Monoclinic AuZnGaAs2 from first principles

This crystal was modelled from AgZnGaAs2 (P2/m; itself a randomly generated crystal) by replacing Ag by Au.

The geometry is from PBE (VASP, 450 eV cutoff) under symmetry constraints. Values from the machine-learned potential PET-MAD-S 1.6 follow a separate relaxation.

Computing times, on virtual CPUs of a shared server
Method | k-points | One run
PBE (VASP) | 9×10×6 | 2.7 min on 1 CPU
PET-MAD-S 1.6 | n/a | under 1 s on 1 CPU
One run is the wall time to compute the 5-atom cell from scratch, at fixed geometry with those k-points, plus any analysis of its bands, orbitals and charges, which differs between methods.

A machine-learned potential finds that this structure, once disturbed, distorts and gains at least 135 meV per atom. The density of states is a broadened average over interpolated bands, and can be 20% or more from the value at the Fermi level itself.

The crystal is monoclinic (P2/m). Its primitive cell in fractional coordinates:
a, b, c = 4.041, 4.009, 6.564 Å; α, β, γ = 90°, 103.14°, 90°
Zn 0 0 0.5
Ga 0.5 0 0
As 0.1128 0.5 0.7765
As 0.8872 0.5 0.2235
Au 0.5 0.5 0.5

Property | Method and value
Formation energy (eV/atom) | PBE gives 0.053, PET-MAD-S 1.6 gives 0.089
Volume per atom (Å³) | PBE gives 20.71, PET-MAD-S 1.6 gives 20.32
Density of states at E_F (states/eV per atom) | PBE gives 0.33

It has no band gap in PBE. Local-orbital LDA in the program SIESTA disagrees on the volume per atom, giving 18.82 Å³.

At 0 K, PET-MAD-S 1.6 finds it unstable, with imaginary vibration at the zone centre (down to 78i cm⁻¹). In PBE it is unstable against its elements.